Relaxed surfaces of LaSrBiCaO6 (P21)

Miller indices refer to the conventional cell with roughly a = 5.8 Å, b = 6.0 Å, c = 8.4 Å, beta = 90.1°. A slab's termination, or an adsorbate's site, needn't be the most stable one. Unless it was free, the lattice is the bulk crystal's, which may come from another functional.

A (001) slab (4 Bi, 4 Ca, 4 La, 24 O and 4 Sr atoms), relaxed in r2SCAN with the first 18 atoms held:
40
Lattice="5.8431 0 0 0 6.0549 0 0 0 30.912" pbc="T T F"
O 0.817 5.798 12.098
La 4.329 0.352 12.165
O 5.059 2.77 12.244
La 1.547 3.38 12.177
O 2.73 1.888 13.722
O 3.299 4.752 13.665
Ca 1.479 0.026 14.325
Bi 4.419 3.042 14.276
O 0.322 4.129 14.586
O 5.414 1.241 14.668
O 3.819 3.325 16.244
Sr 1.408 2.754 16.364
Sr 4.485 5.782 16.403
O 2.074 0.298 16.523
O 0.479 4.269 18.099
O 5.571 1.102 18.181
Ca 4.414 3.054 18.442
Bi 1.474 0.014 18.491
O 3.855 3.385 7.862
O 1.895 0.293 8.064
Sr 1.649 2.776 8.103
Sr 4.255 5.671 8.144
O 0.51 4.207 9.728
O 5.435 0.991 9.833
Ca 4.429 3.025 9.987
Bi 1.404 0.008 10.059
O 2.498 1.776 10.585
O 3.165 4.964 10.567
O 2.603 1.712 19.096
O 3.151 4.899 19.071
La 4.334 0.33 20.618
O 5.067 2.789 20.596
La 1.573 3.38 20.609
O 0.864 5.831 20.558
O 2.8 1.845 22.093
O 3.235 4.668 22.138
Bi 4.505 3.04 22.57
Ca 1.411 0.086 22.806
O 0.346 4.126 22.879
O 5.338 1.218 22.972

A (100) slab (4 Bi, 4 Ca, 4 La, 24 O and 4 Sr atoms), relaxed in r2SCAN:
40
Lattice="6.0549 0 0 0 8.4243 0 0 0 26.9031" pbc="T T F"
O 4.889 1.822 8.233
O 5.285 6.629 8.156
O 3.267 4.149 8.674
Sr 5.884 4.354 8.829
Ca 3.22 6.342 9.02
La 0.137 8.383 9.006
Bi 3.137 2.181 9.21
O 2.674 0.121 9.398
O 1.197 2.499 9.894
O 1.199 5.979 10.301
O 4.204 6.069 11.025
O 3.94 2.307 11.073
O 5.778 8.384 11.337
Ca 0.011 2.187 11.935
Sr 2.717 4.328 11.9
Bi 6.05 6.334 11.97
La 3.346 0.005 12.097
O 0.232 4.361 12.578
O 1.687 6.955 13.114
O 1.816 1.52 13.268
O 4.844 6.939 13.636
O 4.714 1.504 13.789
O 3.26 4.098 14.325
La 0.318 0.029 14.806
Bi 3.022 2.125 14.933
Sr 5.745 4.131 15.003
Ca 3.038 6.272 14.969
O 2.751 0.075 15.566
O 0.913 6.152 15.83
O 1.177 2.39 15.878
O 4.227 2.48 16.602
O 4.224 5.959 17.009
O 5.701 8.338 17.505
Bi 0.109 6.278 17.693
La 3.164 0.076 17.897
Ca 0.192 2.117 17.883
Sr 2.856 4.104 18.074
O 0.24 4.31 18.229
O 2.257 1.83 18.747
O 1.862 6.637 18.67

A (112) slab (8 Bi, 8 Ca, 8 La, 48 O and 8 Sr atoms), relaxed in r2SCAN with the first 32 atoms held:
80
Lattice="8.4145 0 0 -0.311 11.8946 0 0 0 27.6226" pbc="T T F"
O 7.189 7.849 11.594
O 0.982 9.821 11.964
O 1.128 3.019 12.392
Sr 1.004 6.87 12.351
O 5.548 4.376 12.451
Sr 5.104 6.819 12.457
Ca 3.19 9.636 12.519
Bi 7.401 9.686 12.538
Bi 7.535 3.721 12.553
Ca 3.349 3.759 12.584
La 1.604 0.622 12.672
La 5.715 0.56 12.751
O 5.398 9.786 13.223
O 7.65 11.584 13.513
O 3.82 1.784 13.711
O 8.155 5.281 13.776
O 2.739 7.829 13.847
O 7.105 2.52 14.196
O 2.526 11.016 14.288
O 7.854 8.712 14.381
O 3.131 4.881 14.571
O 5.339 6.853 14.942
Sr 5.361 3.902 15.329
O 5.485 0.051 15.37
O 1.491 1.407 15.428
Sr 1.046 3.851 15.435
Bi 3.477 0.753 15.53
Bi 3.344 6.718 15.516
Ca 7.547 6.668 15.496
Ca 7.706 0.791 15.562
La 5.65 9.548 15.65
La 1.346 9.486 15.729
O 7.403 10.416 8.256
O 2.688 4.933 8.516
O 7.276 8.971 8.571
O 2.967 10.929 8.597
O 7.727 2.88 8.709
O 5.378 1.023 9.085
Sr 5.207 9.979 9.278
Ca 7.595 0.667 9.4
Sr 1.026 9.718 9.43
O 5.278 6.026 9.517
Ca 7.396 6.955 9.545
Bi 3.456 0.719 9.675
La 1.194 3.571 9.739
La 5.795 3.578 9.659
Bi 3.22 6.52 9.656
O 1.267 7.275 9.665
O 1.394 0.892 10.08
O 3.545 2.664 10.422
O 3.815 8.322 10.571
O 7.884 4.881 10.775
O 6.669 10.947 11.029
O 6.909 2.095 11.348
O 2.92 5.619 11.452
O 3.43 11.688 11.499
O 1.331 6.792 16.171
O 3.639 8.552 16.523
O 7.261 4.719 16.633
O 4.113 2.325 16.716
O 7.889 10.773 16.79
O 2.731 11.366 17.126
O 3.734 5.612 17.326
O 6.893 8.037 17.374
O 7.49 1.897 17.999
O 1.274 3.794 18.124
Sr 1.439 0.981 18.238
O 1.215 8.922 18.195
O 5.438 10.31 18.24
Sr 5.244 0.797 18.391
Bi 7.624 3.923 18.459
La 1.628 6.661 18.526
Bi 7.489 9.693 18.544
Ca 3.513 3.494 18.588
La 5.46 6.54 18.64
Ca 3.371 9.575 18.564
O 5.654 4.111 19.069
O 3.294 1.522 19.443
O 7.934 5.762 19.374
O 3.616 7.462 19.489

A (010) slab (4 Bi, 4 Ca, 4 La, 24 O and 4 Sr atoms), relaxed in r2SCAN with the first 16 atoms held:
40
Lattice="5.8431 0 0 -0.0166 8.4243 0 0 0 27.2666" pbc="T T F"
Sr 1.375 4.232 11.877
O 5.026 8.351 11.893
Ca 4.38 2.154 12.177
Bi 4.386 6.319 12.165
O 3.786 4.351 12.448
La 1.514 8.418 12.503
O 0.289 6.01 13.252
O 0.446 2.496 13.392
O 3.266 6.93 13.875
O 3.13 1.551 14.038
O 0.801 0.073 14.921
Sr 4.452 4.193 14.905
Bi 1.441 2.105 15.192
Ca 1.446 6.27 15.204
La 4.313 0.006 15.53
O 2.04 4.073 15.476
O 3.244 1.841 8.231
O 3.602 6.565 8.278
O 0.821 0.119 8.899
Sr 4.266 4.296 8.899
Ca 1.534 6.378 9.102
Bi 1.52 2.047 9.268
O 1.826 4.119 9.277
La 4.292 8.319 9.336
O 5.555 2.485 10.157
O 5.479 5.867 10.447
O 2.469 1.637 11.045
O 2.645 6.839 11.075
O 5.519 2.358 16.303
O 5.346 6.003 16.334
O 2.616 1.463 16.87
O 2.654 6.73 17.24
Sr 1.422 4.174 18.043
Bi 4.457 6.231 18.141
O 4.738 8.355 18.09
Ca 4.478 2.209 18.293
La 1.305 0.121 18.434
O 3.811 4.334 18.541
O 0.731 2.067 19.123
O 0.344 6.197 19.183

A (11-2) slab (8 Bi, 8 Ca, 8 La, 48 O and 8 Sr atoms), relaxed in r2SCAN with the first 32 atoms held:
80
Lattice="8.4145 0 0 0.2879 11.9115 0 0 0 27.3218" pbc="T T F"
O 5.859 11.066 11.484
Sr 5.384 2.032 11.963
Sr 1.069 2.138 12.014
O 1.305 4.623 11.985
O 5.72 5.881 12.022
Bi 7.724 5.196 12.121
Ca 3.66 11.198 12.1
Bi 7.846 11.167 12.138
Ca 3.513 5.177 12.17
La 5.973 8.308 12.264
La 1.669 8.387 12.326
O 1.439 11.005 12.84
O 8.177 7.037 13.098
O 3.915 9.147 13.198
O 7.128 0.896 13.342
O 4.12 3.454 13.555
O 7.206 9.922 13.767
O 7.511 4.249 13.956
O 3.062 6.502 13.98
O 3.843 0.41 14.077
O 1.514 2.127 14.457
Sr 1.327 5.004 14.936
Sr 5.426 5.11 14.988
O 5.662 7.596 14.958
O 1.663 8.854 14.995
Bi 3.5 2.228 15.112
Ca 7.729 2.259 15.074
Ca 7.87 8.149 15.144
Bi 3.666 8.169 15.094
La 1.915 11.28 15.238
La 6.026 11.36 15.3
O 5.508 2.066 15.814
O 3.003 0.465 8.19
O 7.628 4.517 8.316
O 3.668 6.204 8.266
O 7.554 10.407 8.272
O 1.547 8.277 8.533
Sr 1.326 10.961 8.913
Sr 5.528 11.166 9.022
Ca 7.603 2.35 9.099
Ca 7.753 8.43 9.057
O 5.423 1.779 9.238
O 1.419 2.849 9.229
La 1.331 5.21 9.236
Bi 3.437 7.976 9.25
Bi 3.367 2.106 9.295
La 5.823 5.313 9.353
O 5.518 7.961 9.659
O 3.84 3.999 10.082
O 3.288 9.824 10.203
O 7.961 6.355 10.329
O 8.199 0.516 10.597
O 2.806 6.937 10.902
O 7.146 3.528 11.027
O 3.159 1.281 11.143
O 8.173 9.317 11.171
O 7.974 0.252 16.143
O 4.084 10.018 16.075
O 3.077 3.867 16.312
O 8.468 6.392 16.389
O 2.854 0.949 16.753
O 3.502 6.996 16.839
O 7.332 9.573 17.044
O 8.054 3.407 17.177
O 5.887 5.05 17.814
Bi 7.972 5.36 18.041
Sr 5.641 7.944 18
O 1.527 10.605 17.967
Bi 8.013 11.287 17.991
O 5.964 11.836 17.966
La 5.833 2.353 18.147
Ca 3.618 5.082 18.129
La 1.691 2.418 18.228
Sr 1.72 8.138 18.224
Ca 3.824 10.88 18.239
O 1.442 4.812 18.738
O 8.073 1.105 19.032
O 3.836 2.907 18.965
O 3.82 8.915 19.036
O 7.79 7.037 19.124

A (110) slab (6 Bi, 6 Ca, 6 La, 36 O and 6 Sr atoms), relaxed in r2SCAN with the first 20 atoms held:
60
Lattice="8.4145 0 0 -0.0115 8.4243 0 0 0 27.0262" pbc="T T F"
Sr 5.373 4.203 12.025
Sr 1.058 4.242 12.136
O 7.116 2.425 12.2
O 3.808 6.941 12.158
O 3.831 1.561 12.377
O 7.108 5.938 12.405
La 1.616 0.005 12.464
La 5.726 0.017 12.565
O 7.961 8.364 13.719
O 1.502 2.509 13.859
O 1.293 6.023 13.87
O 4.109 4.086 14.156
Bi 3.489 2.118 14.394
Ca 7.717 2.167 14.389
Ca 3.501 6.284 14.392
Bi 7.712 6.333 14.371
O 2.849 0.087 14.668
O 5.497 1.508 14.776
O 5.709 6.888 14.784
O 7.5 4.366 15.002
O 2.792 2.455 7.947
Sr 1.126 4.077 8.027
O 7.834 7.211 8.004
Sr 4.594 4.126 8.119
O 2.787 5.89 8.118
O 7.916 1.706 8.162
La 1.324 0.105 8.411
La 5.926 8.396 8.366
O 3.664 8.37 9.383
O 5.393 6.106 9.471
O 5.563 2.468 9.576
O 8.162 4.131 9.97
Bi 3.386 6.403 10.108
Ca 3.37 2.078 10.199
Bi 7.542 2.17 10.205
Ca 7.59 6.297 10.209
O 6.911 0.107 10.438
O 1.13 1.509 10.506
O 1.376 6.964 10.461
O 3.21 4.363 10.563
O 3.095 2.42 16.414
Sr 1.28 4.189 16.438
O 8.132 6.919 16.36
O 8.152 1.653 16.482
Sr 5.467 4.243 16.516
O 3.163 5.798 16.505
La 5.897 0.002 16.764
La 1.568 0.08 16.88
O 5.767 2.241 18.015
O 5.618 6.283 18.014
O 3.78 8.365 18.037
O 7.952 4.138 18.247
Bi 3.566 6.281 18.445
Bi 7.797 2.124 18.472
O 1.39 1.817 18.721
Ca 3.589 2.235 18.717
Ca 7.812 6.319 18.721
O 1.592 6.773 18.69
O 7.424 0.122 18.751
O 3.624 4.404 19.124
